Relaxed point defects in Mg5InAl9Te20 (P1)

Each is one defect in a periodic cell, named by the atoms that it adds and removes. Nearby atoms may have rearranged, and its site needn't be the most stable one. Unless it was free, the lattice is the bulk crystal's, which may come from another functional.

One interstitial In atom (Al18In3Mg10Te40, charge +3), loosely relaxed in r2SCAN+rVV10:
71
Lattice="0.001 0.0033 -11.9606 0.0052 13.7598 -0.0035 13.7687 0.0052 -0.0008" pbc="T T T"
Al 9.717 1.316 -11.941
Al 1.375 4.214 -11.89
Mg 8.352 10.988 -11.924
Mg 5.576 2.879 -11.789
Al 4.099 12.316 -11.837
Mg 13.715 13.598 -11.837
Te 13.103 4.645 -10.427
Te 8.951 6.321 -10.395
Te 4.924 7.402 -10.386
Te 0.655 9.202 -10.425
Te 7.736 1.964 -10.319
Te 3.357 3.6 -10.32
Te 10.493 10.158 -10.333
Te 6.148 11.749 -10.33
Te 2.131 12.954 -10.268
Te 11.681 0.828 -10.245
Al 2.756 1.412 -8.995
Al 8.337 4.166 -9.023
Al 5.517 9.589 -8.961
Al 11.066 12.355 -9.018
Mg 0.01 6.891 -8.944
Te 4.951 0.787 -7.688
Te 6.152 4.815 -7.697
Te 7.743 8.966 -7.717
Te 3.313 10.171 -7.667
Te 8.838 12.942 -7.671
Te 0.593 2.022 -7.619
Te 10.542 3.588 -7.634
Te 2.332 6.242 -7.582
Te 13.189 11.707 -7.591
Te 11.483 7.527 -7.544
Al 5.683 2.763 -6.163
Mg 4.355 12.28 -6.218
Al 13.693 0.025 -6.115
In 9.627 1.404 -6.123
Mg 1.253 4.242 -6.098
Mg 6.961 6.907 -5.993
Al 2.83 8.2 -5.974
Al 8.245 10.912 -6.016
Al 10.975 5.605 -5.918
Mg 12.343 9.578 -5.935
Te 3.593 3.526 -4.562
Te 2.027 12.945 -4.6
Te 6.241 11.442 -4.463
Te 11.747 0.529 -4.401
Te 7.577 2.313 -4.439
Te 0.81 8.817 -4.391
Te 10.23 10.467 -4.366
Te 13.002 4.931 -4.335
Te 8.994 6.083 -4.281
Te 4.834 7.706 -4.332
Al 12.258 2.775 -3.101
Mg 7.127 13.651 -3.143
In 2.825 1.339 -2.994
Al 9.632 8.296 -3.007
Al 4.231 5.604 -2.925
Al 1.385 10.887 -2.927
Te 1.949 6.116 -1.686
Te 11.827 7.675 -1.689
Te 3.663 10.411 -1.673
Te 12.987 11.677 -1.73
Te 10.189 3.323 -1.627
Te 6.344 4.841 -1.618
Te 7.48 8.91 -1.613
Te 0.605 2.123 -1.5
Te 9.249 13.065 -1.524
Te 4.94 0.582 -1.395
Mg 11.057 5.516 -0.103
Al 6.97 6.886 -0.054
Al 12.419 9.662 -0.098
In 2.762 8.278 -0.003

One interstitial In atom (Al18In3Mg10Te40, charge +1), relaxed in r2SCAN+rVV10:
71
Lattice="0.001 0.0033 -11.9606 0.0052 13.7598 -0.0035 13.7687 0.0052 -0.0008" pbc="T T T"
Al 9.729 1.34 -11.899
Mg 8.297 11.008 -11.872
Al 4.057 12.354 -11.786
Mg 5.524 2.897 -11.74
Te 13.081 4.623 -10.479
Te 8.961 6.36 -10.414
Te 4.896 7.391 -10.38
Te 0.619 9.179 -10.407
Te 11.716 0.825 -10.255
Te 7.744 2.029 -10.294
Te 3.265 3.61 -10.319
Te 10.447 10.153 -10.306
Te 6.091 11.706 -10.266
Te 2.041 12.957 -10.252
Al 2.703 1.414 -8.999
Al 8.37 4.218 -9.012
Mg 13.753 6.848 -8.972
Al 11.045 12.367 -9.031
Al 5.489 9.547 -8.922
Te 4.911 0.838 -7.699
Te 6.18 4.88 -7.718
Te 7.724 8.968 -7.67
Te 3.28 10.145 -7.657
Te 8.825 12.979 -7.666
Te 0.576 2.007 -7.553
Te 10.546 3.603 -7.61
Te 2.289 6.222 -7.586
Te 13.128 11.692 -7.595
Te 11.479 7.509 -7.524
Al 5.59 2.886 -6.151
Mg 4.193 12.291 -6.194
In 9.614 1.43 -6.078
Al 13.668 13.736 -6.08
Mg 1.275 4.224 -6.026
Al 2.777 8.174 -5.966
Al 8.226 10.951 -6.009
Al 10.977 5.598 -5.878
Mg 6.917 6.931 -5.943
Mg 12.337 9.572 -5.923
Te 3.585 3.653 -4.525
Te 6.235 11.523 -4.47
Te 1.862 12.889 -4.546
Te 11.716 0.552 -4.384
Te 7.531 2.317 -4.439
Te 0.755 8.724 -4.365
Te 10.213 10.482 -4.36
Te 12.975 4.907 -4.301
Te 8.972 6.097 -4.26
Te 4.81 7.814 -4.316
In 4.365 0.784 -4.114
Al 12.373 2.73 -2.975
Al 4.218 5.665 -2.953
Al 9.602 8.319 -2.994
Al 1.319 10.854 -2.964
Mg 7.119 13.669 -2.914
Te 0.858 2.075 -1.751
Te 1.949 6.107 -1.653
Te 11.791 7.697 -1.674
Te 12.973 11.671 -1.682
Te 10.187 3.296 -1.642
Te 6.309 4.865 -1.594
Te 7.447 8.938 -1.6
Te 3.597 10.442 -1.636
Te 9.317 13.042 -1.454
Te 4.928 0.601 -1.202
Mg 11.036 5.49 -0.132
Al 6.946 6.896 -0.05
Al 12.386 9.682 -0.068
Mg 0.004 0.026 -0.025
Al 1.302 4.056 -0.045
In 2.73 8.279 -0.009

One interstitial In atom (Al18In3Mg10Te40, charge +2, atomic moments summing to 0.6 μB), relaxed in r2SCAN+rVV10:
71
Lattice="0.001 0.0033 -11.9606 0.0052 13.7598 -0.0035 13.7687 0.0052 -0.0008" pbc="T T T"
Al 9.714 1.327 -11.933
Al 1.334 4.18 -11.904
Mg 8.336 11.008 -11.935
Mg 13.711 13.626 -11.86
Mg 5.578 2.872 -11.776
Al 4.126 12.317 -11.819
Te 13.099 4.691 -10.409
Te 8.96 6.34 -10.411
Te 4.919 7.379 -10.395
Te 0.656 9.218 -10.445
Te 10.471 10.154 -10.351
Te 7.749 1.991 -10.293
Te 3.333 3.588 -10.335
Te 6.147 11.694 -10.296
Te 2.128 12.962 -10.282
Te 11.676 0.823 -10.237
Al 2.749 1.409 -8.992
Al 8.372 4.19 -9.023
Al 11.035 12.349 -9.031
Mg 0.003 6.932 -8.943
Al 5.52 9.54 -8.943
Te 4.941 0.8 -7.677
Te 6.182 4.831 -7.719
Te 7.748 8.941 -7.693
Te 3.318 10.159 -7.675
Te 8.821 12.945 -7.669
Te 0.599 2.01 -7.595
Te 10.561 3.592 -7.626
Te 2.315 6.254 -7.603
Te 13.148 11.701 -7.609
Te 11.473 7.537 -7.536
Al 5.667 2.803 -6.169
Mg 4.316 12.284 -6.215
In 9.628 1.406 -6.119
Mg 1.28 4.243 -6.088
Al 13.706 13.751 -6.112
Mg 6.94 6.9 -5.972
Al 2.818 8.195 -5.979
Al 8.236 10.913 -6.016
Al 10.985 5.607 -5.911
Mg 12.353 9.579 -5.928
Te 1.98 12.832 -4.66
Te 3.645 3.648 -4.625
Te 7.568 2.308 -4.454
Te 6.244 11.478 -4.472
Te 11.745 0.538 -4.408
Te 0.786 8.737 -4.382
Te 10.226 10.468 -4.369
Te 12.999 4.915 -4.335
Te 8.994 6.082 -4.279
Te 4.835 7.776 -4.326
Al 12.234 2.779 -3.064
Mg 7.166 13.654 -3.109
In 2.918 1.316 -2.986
Al 4.242 5.639 -2.961
Al 9.631 8.297 -3.009
Al 1.372 10.849 -2.972
Te 1.959 6.099 -1.68
Te 11.822 7.672 -1.689
Te 3.649 10.419 -1.669
Te 12.997 11.666 -1.738
Te 10.128 3.338 -1.633
Te 6.332 4.846 -1.618
Te 7.478 8.915 -1.619
Te 0.528 2.135 -1.485
Te 9.319 13.06 -1.52
Te 5.114 0.527 -1.267
Mg 11.057 5.503 -0.109
Al 6.966 6.883 -0.064
Al 12.411 9.67 -0.107
In 2.762 8.274 -0.022

Te in place of one Mg atom (Al18In2Mg9Te41, charge +2), relaxed in r2SCAN+rVV10:
70
Lattice="0.001 0.0033 -11.9606 0.0052 13.7598 -0.0035 13.7687 0.0052 -0.0008" pbc="T T T"
Al 9.67 1.317 -11.934
Mg 5.472 2.691 -11.905
Mg 8.306 11.04 -11.922
Al 4.124 12.467 -11.902
Te 13.034 4.44 -10.457
Te 0.744 9.42 -10.494
Te 8.88 6.316 -10.364
Te 4.884 7.437 -10.359
Te 11.689 0.828 -10.302
Te 7.67 1.959 -10.329
Te 3.332 3.57 -10.31
Te 10.472 10.199 -10.324
Te 6.12 11.781 -10.325
Te 2.104 12.955 -10.291
Al 2.727 1.386 -8.954
Al 8.23 4.147 -9.017
Te 0.007 6.854 -8.965
Al 5.501 9.636 -8.962
Al 11.076 12.394 -8.991
Te 7.71 8.99 -7.663
Te 8.841 12.97 -7.659
Te 4.917 0.792 -7.632
Te 0.558 1.998 -7.579
Te 10.451 3.554 -7.638
Te 6.085 4.823 -7.641
Te 3.308 10.202 -7.622
Te 13.192 11.732 -7.576
Te 11.333 7.542 -7.469
Te 2.416 6.136 -7.444
Al 5.543 2.796 -6.051
In 9.591 1.386 -6.023
Mg 6.909 6.91 -5.97
Al 8.196 10.971 -5.987
Mg 4.157 12.379 -6.047
Al 0.021 13.74 -6.001
Mg 1.38 4.026 -5.877
Al 10.939 5.471 -5.868
Al 2.829 8.274 -5.917
Mg 12.381 9.666 -5.893
Te 6.213 11.509 -4.451
Te 11.75 0.568 -4.379
Te 7.527 2.302 -4.412
Te 0.79 8.819 -4.354
Te 10.212 10.457 -4.366
Te 2.021 13.186 -4.395
Te 3.583 3.306 -4.346
Te 12.993 4.925 -4.337
Te 8.973 6.094 -4.271
Te 4.801 7.685 -4.294
Al 12.347 2.761 -2.973
Al 4.179 5.484 -3.002
Al 9.624 8.301 -2.976
Al 1.395 11.025 -3.035
Mg 6.895 13.729 -2.95
Te 0.798 2.11 -1.699
Te 1.931 6.099 -1.652
Te 3.633 10.471 -1.683
Te 12.989 11.706 -1.722
Te 4.585 0.646 -1.558
Te 10.184 3.33 -1.613
Te 6.281 4.834 -1.576
Te 11.825 7.681 -1.636
Te 7.466 8.909 -1.595
Te 9.188 13.094 -1.549
Mg 10.947 5.526 -0.098
Al 6.906 6.872 -0.053
In 2.816 8.3 -0.108
Al 12.377 9.741 -0.109
Mg 0.019 0.009 -0.004
Al 1.397 4.045 -0.032

Te in place of one Al atom (Al17In2Mg10Te41, charge +3), relaxed in r2SCAN+rVV10:
70
Lattice="0.001 0.0033 -11.9606 0.0052 13.7598 -0.0035 13.7687 0.0052 -0.0008" pbc="T T T"
Al 9.782 1.405 -11.95
Mg 5.476 2.667 -11.905
Te 6.944 6.961 -11.937
In 2.622 8.273 -11.931
Al 4.043 12.407 -11.918
Te 7.766 2.13 -10.395
Te 13.149 4.517 -10.429
Te 0.539 9.256 -10.393
Te 6.039 11.591 -10.402
Te 11.719 0.852 -10.273
Te 3.368 3.496 -10.302
Te 10.376 10.241 -10.331
Te 2.077 12.921 -10.291
Te 9.259 6.49 -9.958
Te 4.509 7.226 -9.939
Mg 13.746 6.845 -9.184
Al 11.002 12.441 -9.011
Al 2.798 1.297 -8.945
Al 8.401 4.158 -8.875
Al 5.354 9.617 -8.823
Te 2.369 6.411 -7.747
Te 11.394 7.331 -7.715
Te 4.982 0.692 -7.556
Te 0.647 1.97 -7.583
Te 10.568 3.423 -7.555
Te 6.178 4.759 -7.628
Te 7.608 9.005 -7.623
Te 13.136 11.769 -7.626
Te 8.754 13.022 -7.645
Te 3.23 10.383 -7.529
Mg 1.513 4.123 -6.082
Mg 12.325 9.582 -6.134
Al 5.564 2.752 -6.04
Mg 6.889 6.877 -5.956
Al 2.757 8.335 -5.983
Al 8.281 10.969 -6.008
Al 0.038 13.728 -6.002
In 9.611 1.341 -5.917
Al 10.992 5.453 -5.916
Mg 4.2 12.358 -5.834
Te 10.332 10.501 -4.462
Te 3.58 3.327 -4.38
Te 13.112 4.976 -4.44
Te 4.73 7.706 -4.372
Te 0.668 8.727 -4.436
Te 11.812 0.593 -4.334
Te 7.509 2.292 -4.343
Te 9.011 6.105 -4.321
Te 1.984 13.103 -4.334
Te 6.407 11.413 -4.236
Al 4.099 5.543 -3.064
Al 9.608 8.369 -3.132
Al 12.439 2.835 -3.004
Al 1.287 10.914 -3.045
Mg 6.949 0.008 -2.804
Te 7.27 9.181 -2.001
Te 0.856 2.091 -1.742
Te 10.242 3.406 -1.661
Te 6.323 4.815 -1.73
Te 12.944 11.692 -1.709
Te 4.583 0.607 -1.55
Te 1.945 6.061 -1.605
Te 11.647 7.721 -1.612
Te 3.514 10.362 -1.639
Te 9.272 13.151 -1.527
Al 12.323 9.752 -0.085
Mg 0.016 0.022 -0.026
Al 1.376 3.978 -0.002
Mg 11.107 5.483 -0.019
Mg 8.287 11.087 -0.035

Te in place of one Al atom (Al17In2Mg10Te41, charge +2, atomic moments summing to 0.6 μB), relaxed in r2SCAN+rVV10:
70
Lattice="0.001 0.0033 -11.9606 0.0052 13.7598 -0.0035 13.7687 0.0052 -0.0008" pbc="T T T"
In 2.659 8.287 -11.958
Mg 8.302 11.073 -11.956
Al 9.741 1.369 -11.938
Mg 5.458 2.66 -11.914
Al 4.06 12.422 -11.906
Te 7.724 2.079 -10.379
Te 13.142 4.571 -10.43
Te 0.573 9.227 -10.399
Te 6.065 11.662 -10.375
Te 11.702 0.844 -10.274
Te 3.359 3.54 -10.318
Te 10.409 10.217 -10.332
Te 2.085 12.942 -10.279
Te 9.187 6.422 -10.072
Te 4.555 7.327 -10.003
Mg 13.754 6.859 -9.073
Al 2.772 1.35 -8.962
Al 11.026 12.416 -9.009
Al 8.354 4.146 -8.912
Al 5.382 9.647 -8.847
Te 8.79 13.01 -7.65
Te 4.96 0.733 -7.608
Te 0.617 1.991 -7.585
Te 10.544 3.486 -7.575
Te 6.156 4.784 -7.64
Te 2.304 6.333 -7.619
Te 11.435 7.42 -7.629
Te 7.632 9.013 -7.648
Te 13.144 11.751 -7.6
Te 3.242 10.331 -7.527
Al 5.542 2.769 -6.063
In 9.62 1.369 -5.959
Mg 1.456 4.138 -6.036
Mg 6.903 6.898 -5.967
Al 2.766 8.288 -5.952
Mg 12.348 9.577 -6.05
Al 8.245 10.978 -6.002
Al 0.038 13.736 -6.012
Al 11.011 5.509 -5.913
Mg 4.19 12.387 -5.908
Te 11.796 0.583 -4.352
Te 7.498 2.279 -4.385
Te 3.56 3.294 -4.395
Te 13.07 4.943 -4.385
Te 0.717 8.776 -4.378
Te 10.292 10.506 -4.433
Te 1.994 13.136 -4.354
Te 9.013 6.106 -4.318
Te 4.761 7.692 -4.341
Te 6.319 11.448 -4.331
Al 4.126 5.496 -3.085
Al 9.653 8.344 -3.105
Al 12.408 2.803 -2.982
Al 1.327 10.96 -3.026
Mg 6.921 13.737 -2.873
Te 7.375 9.103 -1.899
Te 6.334 4.697 -1.805
Te 0.836 2.093 -1.72
Te 12.959 11.703 -1.701
Te 4.577 0.605 -1.556
Te 10.212 3.367 -1.646
Te 1.978 6.064 -1.625
Te 11.718 7.705 -1.619
Te 3.558 10.391 -1.64
Te 9.227 13.132 -1.535
Mg 11.098 5.473 -0.051
Al 12.362 9.74 -0.084
Mg 0.016 0.023 -0.006
Al 1.359 4.012 -0.007
Te 6.926 6.885 -0.011

Te in place of one In atom (Al18InMg10Te41, charge +1), relaxed in r2SCAN+rVV10:
70
Lattice="0.001 0.0033 -11.9606 0.0052 13.7598 -0.0035 13.7687 0.0052 -0.0008" pbc="T T T"
Mg 0.023 0.033 -11.935
Al 9.686 1.329 -11.917
Mg 5.453 2.709 -11.883
Al 1.316 4.088 -11.948
Mg 8.313 11.015 -11.92
Al 4.097 12.461 -11.89
Te 13.08 4.657 -10.425
Te 8.903 6.333 -10.402
Te 4.868 7.431 -10.383
Te 0.647 9.19 -10.426
Te 11.679 0.826 -10.26
Te 7.675 1.969 -10.322
Te 3.316 3.593 -10.318
Te 10.476 10.172 -10.348
Te 6.112 11.754 -10.339
Te 2.099 12.967 -10.259
Al 8.244 4.182 -9.052
Al 2.713 1.418 -8.972
Al 5.466 9.615 -8.957
Al 11.082 12.357 -9.025
Mg 0.03 6.87 -8.937
Te 8.736 12.814 -7.781
Te 10.526 3.727 -7.7
Te 6.107 4.831 -7.68
Te 7.687 8.947 -7.703
Te 4.913 0.796 -7.648
Te 0.566 2.026 -7.553
Te 3.292 10.192 -7.616
Te 2.297 6.214 -7.51
Te 11.491 7.544 -7.541
Te 13.161 11.729 -7.548
Te 9.623 1.397 -6.06
Al 5.486 2.832 -6.111
Mg 4.146 12.361 -6.078
Mg 6.889 6.906 -5.96
Al 8.178 10.885 -5.992
Al 0.064 13.737 -6.01
Mg 1.432 4.143 -5.933
Al 11.003 5.652 -5.872
Al 2.8 8.203 -5.947
Mg 12.36 9.59 -5.91
Te 6.207 11.518 -4.472
Te 7.474 2.347 -4.391
Te 10.199 10.465 -4.369
Te 2.053 13.198 -4.391
Te 3.596 3.291 -4.339
Te 12.997 4.876 -4.341
Te 8.975 6.091 -4.28
Te 4.794 7.703 -4.289
Te 0.8 8.851 -4.347
Te 11.87 0.474 -4.219
Al 4.18 5.498 -3.015
Al 9.606 8.303 -2.991
Al 1.408 11.033 -3.032
Al 12.379 2.771 -2.907
Mg 6.898 13.685 -2.917
Te 0.832 2.114 -1.672
Te 1.947 6.083 -1.667
Te 11.798 7.684 -1.674
Te 3.617 10.458 -1.652
Te 13.012 11.715 -1.696
Te 10.171 3.323 -1.621
Te 6.282 4.824 -1.586
Te 7.452 8.912 -1.604
Te 4.604 0.646 -1.54
Te 9.193 13.095 -1.527
Mg 11.029 5.506 -0.087
Al 6.903 6.876 -0.058
In 2.731 8.291 -0.073
Al 12.425 9.69 -0.102

Mg in place of one Te atom (Al18In2Mg11Te39, charge +2), relaxed in r2SCAN+rVV10:
70
Lattice="0.001 0.0033 -11.9606 0.0052 13.7598 -0.0035 13.7687 0.0052 -0.0008" pbc="T T T"
Mg 5.47 2.682 -11.949
Mg 8.241 11.015 -11.933
In 2.286 8.513 -11.5
Te 13.042 4.57 -10.543
Te 2.143 13.041 -10.464
Te 7.669 1.947 -10.365
Te 3.316 3.532 -10.372
Te 8.873 6.294 -10.407
Te 4.834 7.461 -10.399
Te 11.666 0.825 -10.279
Te 10.47 10.102 -10.33
Te 6.103 11.805 -10.313
Mg 1.411 10.514 -9.425
Al 11.036 12.37 -9.081
Al 8.249 4.131 -9.036
Al 5.573 9.567 -9.048
Al 2.766 1.42 -8.928
Mg 13.643 6.371 -8.628
Te 10.474 3.558 -7.659
Te 6.09 4.79 -7.695
Te 7.737 8.969 -7.692
Te 8.855 12.94 -7.68
Te 4.943 0.81 -7.619
Te 0.586 1.977 -7.581
Te 2.344 6.162 -7.572
Te 11.435 7.501 -7.55
Te 13.143 11.616 -7.613
Te 3.449 10.16 -7.521
In 9.621 1.393 -6.071
Al 5.546 2.841 -6.025
Mg 6.873 6.877 -6.016
Al 8.201 10.939 -6.014
Mg 4.22 12.446 -5.997
Al 0.088 13.702 -6.031
Mg 1.464 4.099 -5.906
Al 10.933 5.533 -5.917
Al 2.783 8.1 -5.919
Mg 12.33 9.485 -5.886
Te 11.783 0.509 -4.442
Te 7.557 2.268 -4.438
Te 12.985 4.892 -4.387
Te 0.789 8.794 -4.369
Te 10.21 10.444 -4.38
Te 6.237 11.46 -4.443
Te 2.045 13.137 -4.391
Te 3.599 3.356 -4.295
Te 8.929 6.039 -4.309
Te 4.797 7.697 -4.311
Al 9.55 8.261 -3.066
Al 12.369 2.734 -3.023
Al 1.516 10.933 -3.044
Mg 6.971 13.692 -2.986
Al 4.129 5.567 -2.914
Te 0.838 2.142 -1.77
Te 10.18 3.284 -1.688
Te 11.795 7.655 -1.749
Te 13.137 11.734 -1.692
Te 4.649 0.611 -1.628
Te 6.275 4.837 -1.594
Te 7.458 8.887 -1.603
Te 3.58 10.263 -1.556
Te 1.958 6.246 -1.479
Te 9.238 13.041 -1.531
Al 11.901 9.877 -0.483
Al 1.337 4.108 -0.06
Mg 10.948 5.472 -0.123
Al 4.201 12.373 -0.095
Mg 13.725 0.173 -0.05
Al 9.665 1.317 0
Al 6.857 6.859 -0.045

Mg in place of one Te atom (Al18In2Mg11Te39, charge +4), loosely relaxed in r2SCAN+rVV10:
70
Lattice="0.001 0.0033 -11.9606 0.0052 13.7598 -0.0035 13.7687 0.0052 -0.0008" pbc="T T T"
Al 9.772 1.303 -11.951
Mg 0.048 0.01 -11.933
Mg 5.377 2.715 -11.901
Al 1.341 3.956 -11.937
Al 4.049 12.491 -11.883
Te 7.671 1.934 -10.452
Te 13.026 4.594 -10.544
Te 10.459 10.43 -10.532
Te 4.783 7.414 -10.408
Te 0.629 9.185 -10.389
Te 11.723 0.876 -10.262
Te 3.313 3.571 -10.286
Te 6.066 11.821 -10.294
Te 2.078 12.942 -10.232
Mg 0.229 6.72 -9.134
Al 5.322 9.665 -9.074
Al 2.712 1.386 -8.951
Al 11.095 12.493 -8.93
Mg 9.862 8.59 -8.634
Al 8.142 3.547 -8.548
Te 6.052 4.76 -7.707
Te 8.788 12.977 -7.693
Te 4.916 0.764 -7.649
Te 0.556 2.024 -7.57
Te 10.545 3.467 -7.588
Te 3.236 10.192 -7.62
Te 13.189 11.682 -7.608
Te 2.369 6.162 -7.493
Te 7.413 8.946 -7.524
Te 11.849 7.343 -7.348
Mg 4.13 12.357 -6.082
Al 0.069 13.712 -6.06
Al 5.464 2.733 -6.037
Al 2.791 8.196 -5.96
Al 8.149 11.047 -5.964
In 9.614 1.284 -5.919
Mg 1.432 4.105 -5.923
Mg 6.792 6.716 -5.854
Al 10.927 5.423 -5.793
Mg 12.472 9.66 -5.825
Te 10.189 10.454 -4.455
Te 11.782 0.374 -4.401
Te 7.504 2.31 -4.434
Te 6.169 11.524 -4.435
Te 2.039 13.186 -4.421
Te 3.534 3.216 -4.322
Te 12.957 4.763 -4.26
Te 4.753 7.678 -4.259
Te 0.844 8.81 -4.299
Te 8.941 6.048 -4.25
Al 4.11 5.437 -3.08
Al 9.58 8.31 -3.097
Al 12.335 2.533 -2.985
Al 1.422 11.041 -3.042
Mg 6.865 13.76 -2.945
Te 0.832 2.034 -1.725
Te 10.176 3.27 -1.694
Te 11.747 7.819 -1.743
Te 7.489 9.041 -1.657
Te 13.02 11.722 -1.711
Te 6.267 4.838 -1.628
Te 1.923 5.995 -1.646
Te 3.62 10.464 -1.64
Te 9.207 13.128 -1.609
Te 4.563 0.646 -1.548
Mg 12.026 5.214 -1.031
Al 6.329 7.125 -0.501
In 2.608 8.302 -0.164
Al 12.521 9.709 -0.153
Mg 8.149 11.202 -0.024

Mg in place of one Te atom (Al18In2Mg11Te39, charge -2), relaxed in r2SCAN+rVV10:
70
Lattice="0.001 0.0033 -11.9606 0.0052 13.7598 -0.0035 13.7687 0.0052 -0.0008" pbc="T T T"
Al 12.844 9.843 -11.95
Al 9.697 1.328 -11.945
Mg 5.471 2.681 -11.936
Al 6.866 6.874 -11.933
Mg 8.335 10.976 -11.926
Al 4.091 12.312 -11.934
In 1.312 8.216 -11.653
Te 13.235 4.831 -10.471
Te 4.785 7.449 -10.52
Te 7.694 1.962 -10.355
Te 3.317 3.548 -10.384
Te 8.955 6.301 -10.413
Te 10.539 10.19 -10.416
Te 11.698 0.802 -10.29
Te 6.109 11.729 -10.346
Te 2.061 12.988 -10.325
Mg 0.879 10.251 -9.527
Al 8.301 4.164 -9.061
Al 5.485 9.483 -9.107
Al 11.008 12.336 -9.07
Al 2.716 1.427 -8.973
Mg 0.417 7.114 -9.037
Te 4.911 0.752 -7.698
Te 10.521 3.58 -7.703
Te 6.12 4.773 -7.737
Te 7.685 8.967 -7.727
Te 8.821 12.951 -7.672
Te 11.72 7.489 -7.612
Te 3.369 10.132 -7.592
Te 0.597 2.052 -7.533
Te 13.068 11.737 -7.476
Te 2.407 6.129 -7.394
In 9.66 1.412 -6.119
Al 5.597 2.765 -6.128
Mg 4.16 12.356 -6.089
Al 0.074 0.016 -5.979
Al 11.028 5.593 -5.991
Mg 6.862 6.889 -6.045
Al 8.16 10.915 -6.028
Al 2.84 8.145 -5.866
Mg 12.345 9.492 -5.862
Mg 1.467 4.121 -5.793
Te 7.577 2.247 -4.481
Te 6.186 11.487 -4.46
Te 11.755 0.585 -4.415
Te 3.71 3.22 -4.376
Te 8.984 6.092 -4.413
Te 10.151 10.41 -4.405
Te 2.073 13.145 -4.411
Te 12.965 4.894 -4.344
Te 4.865 7.672 -4.254
Te 0.827 8.866 -4.326
Al 12.352 2.757 -2.961
Al 4.262 5.415 -3
Al 9.575 8.247 -2.974
Mg 6.881 13.715 -2.98
Al 1.375 11.045 -2.925
Te 12.856 11.763 -1.878
Te 2.06 5.972 -1.781
Te 0.771 2.046 -1.703
Te 10.208 3.353 -1.594
Te 6.382 4.802 -1.566
Te 11.75 7.809 -1.636
Te 7.425 8.881 -1.59
Te 4.591 0.557 -1.525
Te 9.152 13.1 -1.544
Te 3.214 10.201 -1.245
Al 1.355 4.093 -0.13
Mg 11.123 5.588 -0.115
Mg 13.705 13.696 -0.101

Mg in place of one Te atom (Al18In2Mg11Te39, charge -4), relaxed in r2SCAN+rVV10:
70
Lattice="0.001 0.0033 -11.9606 0.0052 13.7598 -0.0035 13.7687 0.0052 -0.0008" pbc="T T T"
Mg 13.636 0.015 -11.913
Al 7.018 6.837 -11.869
Mg 8.278 11.038 -11.842
Al 9.582 1.498 -11.704
Mg 5.706 2.762 -11.705
Te 0.894 9.09 -10.664
Te 13.191 4.683 -10.47
Te 10.574 10.147 -10.481
Te 9.119 6.443 -10.433
Te 5.866 11.39 -10.429
Te 3.351 3.43 -10.302
Te 2.017 12.9 -10.335
Te 11.607 0.803 -10.163
Te 7.778 2.355 -9.933
Te 5.134 6.976 -9.94
Mg 0.011 7.01 -9.094
Al 10.941 12.275 -9.012
Al 2.683 1.255 -8.922
Al 5.547 9.328 -8.781
Al 8.318 4.716 -8.51
Mg 4.662 4.884 -8.087
Te 8.532 12.442 -8.085
Te 10.762 3.986 -7.692
Te 4.836 0.681 -7.616
Te 0.55 2.102 -7.612
Te 3.345 10.059 -7.528
Te 13.086 11.833 -7.53
Te 2.105 6.154 -7.386
Te 11.676 7.757 -7.427
Te 7.643 8.675 -7.412
In 9.64 1.332 -6.647
Mg 7.059 6.016 -6.312
Al 5.245 2.994 -6.208
Al 8.221 10.842 -6.071
Al 13.614 0.15 -6.009
Mg 4.145 12.287 -5.991
Al 11.148 5.736 -5.872
Al 2.879 8.114 -5.838
Mg 12.434 9.758 -5.785
Mg 1.39 4.016 -5.745
Te 7.436 2.546 -4.825
Te 1.919 13.243 -4.566
Te 4.994 7.246 -4.533
Te 6.356 11.684 -4.474
Te 11.702 0.67 -4.32
Te 9.079 6.122 -4.287
Te 0.867 8.864 -4.275
Te 10.176 10.544 -4.305
Te 3.467 3.076 -4.187
Te 13.052 4.935 -4.199
Mg 6.93 0.331 -3.142
Al 1.294 11.184 -3.09
Al 4.162 5.288 -2.964
Al 9.551 8.345 -2.984
Al 12.36 2.739 -2.906
Te 3.599 10.869 -2.053
Te 11.787 7.705 -1.737
Te 12.9 11.716 -1.711
Te 0.778 2.061 -1.58
Te 10.171 3.346 -1.556
Te 2.071 6.077 -1.624
Te 6.349 4.833 -1.506
Te 7.388 8.907 -1.545
Te 4.779 0.786 -1.374
Te 8.968 13.298 -1.337
In 3.522 8.418 -0.246
Al 1.387 4.132 -0.062
Mg 11.119 5.52 -0.119
Al 12.589 9.635 -0.124
Al 4.021 12.464 -0.051
